Relaxed structures: Im-3m Nb(110) on Pnma Cs2S(001)

18 cells of Nb(110) on 3 of Cs2S(001), with [1-1-1] along [100]; the film is strained by −0.5% and −1.1% in the plane and +1.4% along its normal. The learned potential PET-MAD placed the film on the substrate, for up to three pairs of terminations. DFT then relaxed up to 6 Å on each side of the interface, with the rest of the substrate held and the rest of the film rigid, and the same atoms of each slab alone.

The interface (Cs48Nb90S24), relaxed in r2SCAN+rVV10:
162
Lattice="0 8.469 0 -16.0619 0 0 0 0 44.8" pbc="T T F"
Cs -14.722 0.327 6.792
Cs -9.367 0.327 6.792
Cs -4.014 0.327 6.792
S -12.048 2.082 7.714
S -6.694 2.082 7.714
S -1.34 2.082 7.714
Cs -12.044 5.472 7.654
Cs -6.69 5.472 7.654
Cs -1.336 5.472 7.654
Cs -14.723 3.072 9.503
Cs -9.369 3.072 9.503
Cs -4.015 3.072 9.503
S -14.726 6.48 9.682
S -9.373 6.48 9.682
S -4.019 6.48 9.682
Cs -12.041 0.193 10.526
Cs -6.687 0.193 10.526
Cs -1.333 0.193 10.526
Cs -12.046 4.454 12.052
Cs -6.692 4.454 12.052
Cs -1.339 4.454 12.052
S -14.723 2.183 12.715
S -9.369 2.183 12.715
S -4.016 2.183 12.715
Cs -14.723 7.213 13.116
Cs -9.369 7.213 13.116
Cs -4.016 7.213 13.116
Cs -12.046 1.256 14.633
Cs -6.692 1.256 14.633
Cs -1.339 1.256 14.633
S -12.046 6.286 15.034
S -6.692 6.286 15.034
S -1.339 6.286 15.034
Cs -14.723 4.015 15.698
Cs -9.369 4.015 15.698
Cs -4.016 4.015 15.698
Cs -14.723 8.25 17.259
Cs -9.369 8.25 17.259
Cs -4.016 8.25 17.259
S -12.046 2.051 17.922
S -6.692 2.051 17.922
S -1.339 2.051 17.922
Cs -12.046 5.49 18.324
Cs -6.692 5.49 18.324
Cs -1.339 5.49 18.324
Cs -14.723 2.979 19.841
Cs -9.369 2.979 19.841
Cs -4.016 2.979 19.841
S -14.723 6.418 20.242
S -9.369 6.418 20.242
S -4.016 6.418 20.242
Cs -12.046 0.219 20.905
Cs -6.692 0.219 20.905
Cs -1.339 0.219 20.905
Cs -12.107 4.592 22.086
Cs -6.601 4.466 22.203
Cs -1.291 4.773 22.153
S -9.214 2.188 23.016
S -3.868 2.197 23.075
S -14.615 2.462 23.12
Cs -9.37 7.489 23.657
Cs -15.145 8.203 25.012
Cs -11.859 1.491 25.146
Cs -3.216 8.013 25.149
Cs -6.683 1.069 25.314
Cs -1.177 2.905 25.388
Cs -4.55 4.405 25.479
Cs -9.51 4.4 25.563
Cs -13.843 4.768 25.571
S -6.897 6.089 26.981
S -1.015 6.107 26.986
S -11.754 7.174 27.036
Nb -13.257 0.815 28.813
Nb -15.891 4.573 28.844
Nb -7.881 4.587 28.817
Nb -2.587 5.465 28.842
Nb -5.17 6.582 28.813
Nb -15.885 7.46 28.803
Nb -7.901 7.54 28.842
Nb -2.517 8.332 28.835
Nb -10.506 8.44 28.804
Nb -5.199 0.851 28.912
Nb -15.891 1.758 28.875
Nb -7.897 1.829 28.899
Nb -10.53 2.709 28.912
Nb -2.499 2.678 28.931
Nb -13.209 3.602 28.936
Nb -5.194 3.669 28.927
Nb -10.542 5.522 28.873
Nb -13.303 6.423 28.888
Nb -6.543 5.576 31.14
Nb -1.184 6.468 31.149
Nb -11.895 7.42 31.144
Nb -1.183 0.798 31.16
Nb -9.209 0.851 31.208
Nb -11.903 1.761 31.157
Nb -3.848 1.774 31.165
Nb -14.567 2.704 31.182
Nb -6.537 2.749 31.176
Nb -1.166 3.647 31.168
Nb -9.212 3.663 31.197
Nb -11.873 4.603 31.174
Nb -3.876 4.601 31.19
Nb -14.58 5.52 31.199
Nb -9.217 6.499 31.159
Nb -3.849 7.428 31.182
Nb -14.566 8.373 31.178
Nb -6.547 8.389 31.181
Nb -13.229 0.837 33.508
Nb -5.198 0.837 33.508
Nb -15.906 1.778 33.508
Nb -7.875 1.778 33.508
Nb -10.552 2.719 33.508
Nb -2.521 2.719 33.508
Nb -13.229 3.66 33.508
Nb -5.198 3.66 33.508
Nb -15.906 4.601 33.508
Nb -7.875 4.601 33.508
Nb -10.552 5.542 33.508
Nb -2.521 5.542 33.508
Nb -13.229 6.483 33.508
Nb -5.198 6.483 33.508
Nb -15.906 7.424 33.508
Nb -7.875 7.424 33.508
Nb -10.552 8.365 33.508
Nb -2.521 8.365 33.508
Nb -9.216 0.838 35.879
Nb -1.185 0.838 35.879
Nb -11.893 1.779 35.879
Nb -3.862 1.779 35.879
Nb -14.57 2.72 35.879
Nb -6.539 2.72 35.879
Nb -9.216 3.661 35.879
Nb -1.185 3.661 35.879
Nb -11.893 4.602 35.879
Nb -3.862 4.602 35.879
Nb -14.57 5.543 35.879
Nb -6.539 5.543 35.879
Nb -9.216 6.484 35.879
Nb -1.185 6.484 35.879
Nb -11.893 7.425 35.879
Nb -3.862 7.425 35.879
Nb -14.57 8.366 35.879
Nb -6.539 8.366 35.879
Nb -13.234 0.834 38.128
Nb -5.203 0.834 38.128
Nb -15.911 1.775 38.128
Nb -7.88 1.775 38.128
Nb -10.557 2.716 38.128
Nb -2.526 2.716 38.128
Nb -13.234 3.657 38.128
Nb -5.203 3.657 38.128
Nb -15.911 4.598 38.128
Nb -7.88 4.598 38.128
Nb -10.557 5.539 38.128
Nb -2.526 5.539 38.128
Nb -13.234 6.48 38.128
Nb -5.203 6.48 38.128
Nb -15.911 7.421 38.128
Nb -7.88 7.421 38.128
Nb -10.557 8.362 38.128
Nb -2.526 8.362 38.128

The strained slab of Im-3m Nb(110) alone (Nb90), relaxed in r2SCAN+rVV10:
90
Lattice="0 8.469 0 -16.0619 0 0 0 0 22.4" pbc="T T F"
Nb -13.122 0.88 6.577
Nb -5.09 0.877 6.577
Nb -15.799 1.821 6.577
Nb -7.769 1.821 6.577
Nb -10.444 2.761 6.577
Nb -2.414 2.762 6.576
Nb -13.121 3.702 6.576
Nb -5.09 3.701 6.577
Nb -15.8 4.644 6.576
Nb -7.768 4.644 6.577
Nb -10.445 5.584 6.576
Nb -2.414 5.585 6.576
Nb -13.122 6.525 6.577
Nb -5.091 6.526 6.576
Nb -15.799 7.465 6.577
Nb -7.768 7.466 6.577
Nb -10.446 8.408 6.577
Nb -2.414 8.406 6.576
Nb -9.104 0.881 8.847
Nb -1.073 0.88 8.847
Nb -11.781 1.821 8.848
Nb -3.749 1.821 8.847
Nb -14.458 2.763 8.847
Nb -6.426 2.762 8.847
Nb -9.104 3.704 8.848
Nb -1.073 3.704 8.847
Nb -11.781 4.644 8.848
Nb -3.75 4.644 8.848
Nb -14.458 5.585 8.847
Nb -6.427 5.585 8.847
Nb -9.104 6.527 8.847
Nb -1.073 6.526 8.848
Nb -11.781 7.467 8.847
Nb -3.75 7.467 8.848
Nb -14.458 8.409 8.848
Nb -6.427 8.408 8.847
Nb -13.118 0.882 11.199
Nb -5.087 0.882 11.199
Nb -15.795 1.823 11.199
Nb -7.764 1.823 11.199
Nb -10.441 2.764 11.199
Nb -2.41 2.764 11.199
Nb -13.118 3.705 11.199
Nb -5.087 3.705 11.199
Nb -15.795 4.646 11.199
Nb -7.764 4.646 11.199
Nb -10.441 5.587 11.199
Nb -2.41 5.587 11.199
Nb -13.118 6.528 11.199
Nb -5.087 6.528 11.199
Nb -15.795 7.469 11.199
Nb -7.764 7.469 11.199
Nb -10.441 8.41 11.199
Nb -2.41 8.41 11.199
Nb -9.105 0.883 13.57
Nb -1.074 0.883 13.57
Nb -11.782 1.824 13.57
Nb -3.751 1.824 13.57
Nb -14.459 2.765 13.57
Nb -6.428 2.765 13.57
Nb -9.105 3.706 13.57
Nb -1.074 3.706 13.57
Nb -11.782 4.647 13.57
Nb -3.751 4.647 13.57
Nb -14.459 5.588 13.57
Nb -6.428 5.588 13.57
Nb -9.105 6.529 13.57
Nb -1.074 6.529 13.57
Nb -11.782 7.47 13.57
Nb -3.751 7.47 13.57
Nb -14.459 8.411 13.57
Nb -6.428 8.411 13.57
Nb -13.123 0.879 15.819
Nb -5.092 0.879 15.819
Nb -15.8 1.82 15.819
Nb -7.769 1.82 15.819
Nb -10.446 2.761 15.819
Nb -2.415 2.761 15.819
Nb -13.123 3.702 15.819
Nb -5.092 3.702 15.819
Nb -15.8 4.643 15.819
Nb -7.769 4.643 15.819
Nb -10.446 5.584 15.819
Nb -2.415 5.584 15.819
Nb -13.123 6.525 15.819
Nb -5.092 6.525 15.819
Nb -15.8 7.466 15.819
Nb -7.769 7.466 15.819
Nb -10.446 8.407 15.819
Nb -2.415 8.407 15.819
